Relaxed structures from a DFT study of Al(CH3)3F adsorbed on Al-terminated γ-TiAl(110)

They can include metastable forms and reference structures, such as a clean host or a free molecule. Learned potentials proposed many of the starting structures, and made any amorphous part.

A slab (Al49C3FH9Ti36), relaxed in rev-vdW-DF2 with the first 48 atoms held:
98
Lattice="12.1905 0 0 -4.0635 11.2331 0 0 0 27.5" pbc="T T F"
Al 0 1.404 6
Al 4.064 1.404 6
Al 8.127 1.404 6
Al 0 4.212 6
Al 4.064 4.212 6
Al 8.127 4.212 6
Al 0 7.021 6
Al 4.064 7.021 6
Al 8.127 7.021 6
Al 0 9.829 6
Al 4.064 9.829 6
Al 8.127 9.829 6
Ti 2.032 0 7.404
Ti 6.095 0 7.404
Ti 10.159 0 7.404
Ti 2.032 2.808 7.404
Ti 6.095 2.808 7.404
Ti 10.159 2.808 7.404
Ti -2.032 5.617 7.404
Ti 2.032 5.617 7.404
Ti 6.095 5.617 7.404
Ti -2.032 8.425 7.404
Ti 2.032 8.425 7.404
Ti 6.095 8.425 7.404
Al 0 1.404 8.808
Al 4.064 1.404 8.808
Al 8.127 1.404 8.808
Al 0 4.212 8.808
Al 4.064 4.212 8.808
Al 8.127 4.212 8.808
Al 0 7.021 8.808
Al 4.064 7.021 8.808
Al 8.127 7.021 8.808
Al 0 9.829 8.808
Al 4.064 9.829 8.808
Al 8.127 9.829 8.808
Ti 2.032 0 10.212
Ti 6.095 0 10.212
Ti 10.159 0 10.212
Ti 2.032 2.808 10.212
Ti 6.095 2.808 10.212
Ti 10.159 2.808 10.212
Ti -2.032 5.617 10.212
Ti 2.032 5.617 10.212
Ti 6.095 5.617 10.212
Ti -2.032 8.425 10.212
Ti 2.032 8.425 10.212
Ti 6.095 8.425 10.212
Al 4.073 1.407 11.647
Al 8.126 1.401 11.627
Al -0.008 4.202 11.647
Al 4.069 4.205 11.642
Al 8.129 4.222 11.623
Al -0.003 7.016 11.636
Al 4.061 7.012 11.635
Al 8.132 7.032 11.629
Al 0.002 9.836 11.639
Al 4.061 9.816 11.623
Al 8.127 9.842 11.641
Al -0.01 1.408 11.652
Ti 6.113 5.621 13.034
Ti 10.144 5.62 13.047
Ti -2.022 8.443 13.046
Ti 2.02 8.409 13.039
Ti 6.098 8.425 13.034
Ti 2.066 11.229 13.043
Ti 2.041 0.019 13.075
Ti 10.113 0.001 13.053
Ti 2.041 2.801 13.081
Ti 6.152 2.812 13.05
Ti 10.09 2.81 13.068
Ti 2.026 5.596 13.058
Al 4.056 9.783 14.345
Al -0.051 1.409 14.386
Al 4.128 1.411 14.395
Al -0.033 4.201 14.378
Al 4.1 4.208 14.373
Al -0.008 7.013 14.37
Al 4.069 7.005 14.36
Al 8.132 7.048 14.353
Al 0.02 9.838 14.373
Al 8.115 9.845 14.367
Al 8.128 4.264 14.455
Al 8.115 1.379 14.572
F 8.082 1.293 16.37
H 7.091 4.219 16.379
H 8.915 3.98 16.582
C 7.932 4.069 17.091
H 5.092 2.21 17.153
H 7.978 4.98 17.708
Al 7.564 2.261 17.921
C 5.635 1.835 18.042
H 5.453 0.748 18.099
H 5.146 2.285 18.922
H 9.887 1.801 18.971
C 8.841 1.654 19.288
H 8.721 0.583 19.52
H 8.719 2.198 20.239

A slab (Al49C3FH9Ti36), relaxed in rev-vdW-DF2 with the first 48 atoms held:
98
Lattice="12.1905 0 0 -4.0635 11.2331 0 0 0 27.5" pbc="T T F"
Al 0 1.404 6
Al 4.064 1.404 6
Al 8.127 1.404 6
Al 0 4.212 6
Al 4.064 4.212 6
Al 8.127 4.212 6
Al 0 7.021 6
Al 4.064 7.021 6
Al 8.127 7.021 6
Al 0 9.829 6
Al 4.064 9.829 6
Al 8.127 9.829 6
Ti 2.032 0 7.404
Ti 6.095 0 7.404
Ti 10.159 0 7.404
Ti 2.032 2.808 7.404
Ti 6.095 2.808 7.404
Ti 10.159 2.808 7.404
Ti -2.032 5.617 7.404
Ti 2.032 5.617 7.404
Ti 6.095 5.617 7.404
Ti -2.032 8.425 7.404
Ti 2.032 8.425 7.404
Ti 6.095 8.425 7.404
Al 0 1.404 8.808
Al 4.064 1.404 8.808
Al 8.127 1.404 8.808
Al 0 4.212 8.808
Al 4.064 4.212 8.808
Al 8.127 4.212 8.808
Al 0 7.021 8.808
Al 4.064 7.021 8.808
Al 8.127 7.021 8.808
Al 0 9.829 8.808
Al 4.064 9.829 8.808
Al 8.127 9.829 8.808
Ti 2.032 0 10.212
Ti 6.095 0 10.212
Ti 10.159 0 10.212
Ti 2.032 2.808 10.212
Ti 6.095 2.808 10.212
Ti 10.159 2.808 10.212
Ti -2.032 5.617 10.212
Ti 2.032 5.617 10.212
Ti 6.095 5.617 10.212
Ti -2.032 8.425 10.212
Ti 2.032 8.425 10.212
Ti 6.095 8.425 10.212
Al 0 1.408 11.627
Al 4.066 1.407 11.625
Al 8.125 1.385 11.645
Al 0.001 4.212 11.631
Al 4.069 4.22 11.63
Al 8.124 4.205 11.63
Al 0 7.016 11.626
Al 4.064 7.04 11.645
Al 8.125 7.018 11.627
Al -0.008 9.828 11.643
Al 8.13 9.83 11.633
Al 4.06 9.829 11.662
Ti 2.017 0.006 13.021
Ti 2.04 2.821 13.032
Ti 6.105 2.799 13.036
Ti 10.147 2.797 13.041
Ti 2.05 5.628 13.038
Ti 6.092 5.626 13.039
Ti 10.149 5.603 13.033
Ti -2.047 8.418 13.023
Ti 1.977 8.44 13.098
Ti 6.14 8.442 13.079
Ti 1.977 11.215 13.098
Ti 6.141 11.219 13.08
Al 0.019 1.426 14.349
Al 4.063 1.436 14.333
Al 0.001 4.21 14.35
Al -0.006 6.984 14.333
Al 8.125 1.385 14.368
Al 4.073 4.223 14.356
Al 8.123 4.204 14.36
Al 4.069 7.04 14.368
Al 8.14 7.003 14.351
Al 4.068 9.829 14.394
Al 8.204 9.83 14.55
Al -0.037 9.826 14.651
F 8.354 9.828 16.437
H -1.352 8.894 16.491
H -1.355 10.779 16.457
C -0.802 9.84 16.607
H -0.078 9.856 17.43
H 1.269 1.225 17.902
Al -2.722 9.881 17.866
H 9.406 7.313 18.086
C 1.204 0.428 18.661
C -2.851 8.162 18.787
H 0.244 0.56 19.187
H 8.381 8.065 19.323
H 2.001 0.615 19.398
H -2.051 8.031 19.533

A slab (Al49C3FH9Ti36), relaxed in rev-vdW-DF2 with the first 48 atoms held:
98
Lattice="12.1905 0 0 -4.0635 11.2331 0 0 0 27.5" pbc="T T F"
Al 0 1.404 6
Al 4.064 1.404 6
Al 8.127 1.404 6
Al 0 4.212 6
Al 4.064 4.212 6
Al 8.127 4.212 6
Al 0 7.021 6
Al 4.064 7.021 6
Al 8.127 7.021 6
Al 0 9.829 6
Al 4.064 9.829 6
Al 8.127 9.829 6
Ti 2.032 0 7.404
Ti 6.095 0 7.404
Ti 10.159 0 7.404
Ti 2.032 2.808 7.404
Ti 6.095 2.808 7.404
Ti 10.159 2.808 7.404
Ti -2.032 5.617 7.404
Ti 2.032 5.617 7.404
Ti 6.095 5.617 7.404
Ti -2.032 8.425 7.404
Ti 2.032 8.425 7.404
Ti 6.095 8.425 7.404
Al 0 1.404 8.808
Al 4.064 1.404 8.808
Al 8.127 1.404 8.808
Al 0 4.212 8.808
Al 4.064 4.212 8.808
Al 8.127 4.212 8.808
Al 0 7.021 8.808
Al 4.064 7.021 8.808
Al 8.127 7.021 8.808
Al 0 9.829 8.808
Al 4.064 9.829 8.808
Al 8.127 9.829 8.808
Ti 2.032 0 10.212
Ti 6.095 0 10.212
Ti 10.159 0 10.212
Ti 2.032 2.808 10.212
Ti 6.095 2.808 10.212
Ti 10.159 2.808 10.212
Ti -2.032 5.617 10.212
Ti 2.032 5.617 10.212
Ti 6.095 5.617 10.212
Ti -2.032 8.425 10.212
Ti 2.032 8.425 10.212
Ti 6.095 8.425 10.212
Al 4.063 1.401 11.626
Al 8.117 1.407 11.648
Al 0.007 4.204 11.646
Al 4.065 4.222 11.622
Al 8.12 4.204 11.643
Al -0.002 7.009 11.636
Al 4.068 7.032 11.629
Al 8.126 7.019 11.635
Al -0.003 9.816 11.623
Al 4.063 9.841 11.639
Al 8.13 9.839 11.64
Al 0.011 1.409 11.651
Ti 2.053 5.617 13.044
Ti 6.085 5.624 13.037
Ti -2.042 8.411 13.039
Ti 2.032 8.421 13.033
Ti 6.105 8.445 13.046
Ti 1.99 11.23 13.044
Ti 2.073 -0.001 13.05
Ti 10.159 0.019 13.074
Ti 2.099 2.811 13.065
Ti 6.035 2.811 13.054
Ti 10.154 2.802 13.081
Ti 10.15 5.596 13.058
Al -0.003 9.782 14.345
Al 0.055 1.412 14.387
Al 8.065 1.408 14.39
Al 0.032 4.205 14.376
Al 8.088 4.203 14.377
Al 0.003 7.003 14.36
Al 4.069 7.048 14.351
Al 8.118 7.016 14.37
Al 4.048 9.843 14.367
Al 8.144 9.841 14.371
Al 4.066 4.269 14.462
Al 4.066 1.376 14.57
F 4.084 1.292 16.37
H 5.079 4.111 16.367
H 3.229 3.975 16.511
C 4.199 4.063 17.046
H 6.967 2.082 17.445
H 4.177 5.007 17.61
Al 4.439 2.269 17.959
C 6.33 1.823 18.311
H 6.478 0.749 18.511
H 1.989 1.903 18.707
C 2.979 1.727 19.161
H 6.742 2.366 19.178
H 3.031 0.656 19.418
H 2.996 2.282 20.113

A slab (Al49C3FH9Ti36), relaxed in rev-vdW-DF2 with the first 48 atoms held:
98
Lattice="12.1905 0 0 -4.0635 11.2331 0 0 0 27.5" pbc="T T F"
Al 0 1.404 6
Al 4.064 1.404 6
Al 8.127 1.404 6
Al 0 4.212 6
Al 4.064 4.212 6
Al 8.127 4.212 6
Al 0 7.021 6
Al 4.064 7.021 6
Al 8.127 7.021 6
Al 0 9.829 6
Al 4.064 9.829 6
Al 8.127 9.829 6
Ti 2.032 0 7.404
Ti 6.095 0 7.404
Ti 10.159 0 7.404
Ti 2.032 2.808 7.404
Ti 6.095 2.808 7.404
Ti 10.159 2.808 7.404
Ti -2.032 5.617 7.404
Ti 2.032 5.617 7.404
Ti 6.095 5.617 7.404
Ti -2.032 8.425 7.404
Ti 2.032 8.425 7.404
Ti 6.095 8.425 7.404
Al 0 1.404 8.808
Al 4.064 1.404 8.808
Al 8.127 1.404 8.808
Al 0 4.212 8.808
Al 4.064 4.212 8.808
Al 8.127 4.212 8.808
Al 0 7.021 8.808
Al 4.064 7.021 8.808
Al 8.127 7.021 8.808
Al 0 9.829 8.808
Al 4.064 9.829 8.808
Al 8.127 9.829 8.808
Ti 2.032 0 10.212
Ti 6.095 0 10.212
Ti 10.159 0 10.212
Ti 2.032 2.808 10.212
Ti 6.095 2.808 10.212
Ti 10.159 2.808 10.212
Ti -2.032 5.617 10.212
Ti 2.032 5.617 10.212
Ti 6.095 5.617 10.212
Ti -2.032 8.425 10.212
Ti 2.032 8.425 10.212
Ti 6.095 8.425 10.212
Al -0.003 1.391 11.623
Al 4.064 1.418 11.641
Al 8.129 1.411 11.639
Al -0.001 4.209 11.627
Al 8.136 4.215 11.646
Al 0.002 7.03 11.623
Al 4.055 7.01 11.647
Al 8.132 7.014 11.641
Al 0.005 9.841 11.629
Al 4.06 9.824 11.637
Al 8.125 9.82 11.634
Al 4.054 4.217 11.652
Ti 2.035 0.001 13.034
Ti 6.104 0.017 13.047
Ti 10.192 2.804 13.042
Ti -1.977 5.62 13.048
Ti -2.015 8.43 13.033
Ti 2.016 8.427 13.047
Ti 6.083 11.217 13.039
Ti 1.985 2.81 13.054
Ti 6.106 2.827 13.075
Ti 1.963 5.618 13.07
Ti 6.106 5.609 13.081
Ti 6.09 8.405 13.057
Al -0.008 1.359 14.345
Al 4.052 1.42 14.367
Al 8.147 1.413 14.373
Al 4.014 4.217 14.386
Al 8.192 4.219 14.396
Al 4.032 7.008 14.378
Al 8.164 7.017 14.372
Al 4.056 9.821 14.37
Al 8.132 9.814 14.359
Al 0.005 9.855 14.354
Al -0.001 7.072 14.452
Al -0.014 4.188 14.572
F -0.057 4.103 16.37
H -1.056 7.056 16.384
H 0.759 6.798 16.61
H 9.111 5.054 17.093
C -0.23 6.88 17.108
H -0.186 7.778 17.743
Al -0.621 5.065 17.909
H 9.457 3.544 17.968
C 9.637 4.633 17.971
H 9.13 5.036 18.864
H 1.665 4.614 19.041
C 0.61 4.442 19.311
H 0.498 3.363 19.509
H 0.439 4.958 20.27

A slab (Al49C3FH9Ti36), relaxed in rev-vdW-DF2 with the first 48 atoms held:
98
Lattice="12.1905 0 0 -4.0635 11.2331 0 0 0 27.5" pbc="T T F"
Al 0 1.404 6
Al 4.064 1.404 6
Al 8.127 1.404 6
Al 0 4.212 6
Al 4.064 4.212 6
Al 8.127 4.212 6
Al 0 7.021 6
Al 4.064 7.021 6
Al 8.127 7.021 6
Al 0 9.829 6
Al 4.064 9.829 6
Al 8.127 9.829 6
Ti 2.032 0 7.404
Ti 6.095 0 7.404
Ti 10.159 0 7.404
Ti 2.032 2.808 7.404
Ti 6.095 2.808 7.404
Ti 10.159 2.808 7.404
Ti -2.032 5.617 7.404
Ti 2.032 5.617 7.404
Ti 6.095 5.617 7.404
Ti -2.032 8.425 7.404
Ti 2.032 8.425 7.404
Ti 6.095 8.425 7.404
Al 0 1.404 8.808
Al 4.064 1.404 8.808
Al 8.127 1.404 8.808
Al 0 4.212 8.808
Al 4.064 4.212 8.808
Al 8.127 4.212 8.808
Al 0 7.021 8.808
Al 4.064 7.021 8.808
Al 8.127 7.021 8.808
Al 0 9.829 8.808
Al 4.064 9.829 8.808
Al 8.127 9.829 8.808
Ti 2.032 0 10.212
Ti 6.095 0 10.212
Ti 10.159 0 10.212
Ti 2.032 2.808 10.212
Ti 6.095 2.808 10.212
Ti 10.159 2.808 10.212
Ti -2.032 5.617 10.212
Ti 2.032 5.617 10.212
Ti 6.095 5.617 10.212
Ti -2.032 8.425 10.212
Ti 2.032 8.425 10.212
Ti 6.095 8.425 10.212
Al 0.009 1.421 11.632
Al 4.058 1.388 11.634
Al 8.128 1.404 11.63
Al 4.064 4.204 11.623
Al 8.123 4.208 11.626
Al 4.073 7.022 11.628
Al 8.114 7.02 11.633
Al 4.066 9.835 11.624
Al 8.129 9.834 11.624
Al 0.003 4.239 11.653
Al -0.002 7.021 11.671
Al -0.005 9.803 11.653
Ti 10.175 0.03 13.013
Ti 2.037 2.829 13.049
Ti 6.087 2.775 13.021
Ti 10.165 2.837 13.044
Ti 6.078 5.603 13.008
Ti 6.085 8.439 13.005
Ti -2.041 11.219 13.047
Ti 2.027 11.201 13.047
Ti 2.105 5.639 13.09
Ti 10.076 5.64 13.109
Ti -2.113 8.402 13.108
Ti 2.101 8.404 13.09
Al 8.133 1.4 14.349
Al 4.103 4.186 14.349
Al 8.086 4.182 14.349
Al 4.11 9.853 14.348
Al 8.092 9.857 14.348
Al 0.002 1.426 14.36
Al 4.062 1.382 14.36
Al 0.005 4.25 14.37
Al 0.011 7.021 14.393
Al -0.008 9.794 14.37
Al 7.983 7.019 14.554
Al 4.331 7.032 14.67
H 3.016 7.035 16.305
F 7.44 6.997 16.321
C 3.985 6.874 16.83
H 5.842 9.927 16.86
H 3.919 5.847 17.218
Al 6.015 7.374 17.416
H 3.829 7.58 17.674
C 6.109 9.311 17.734
H 7.129 9.608 18.032
H 6.213 4.998 18.404
H 5.439 9.61 18.558
C 6.247 6.021 18.816
H 7.222 6.132 19.317
H 5.472 6.081 19.596
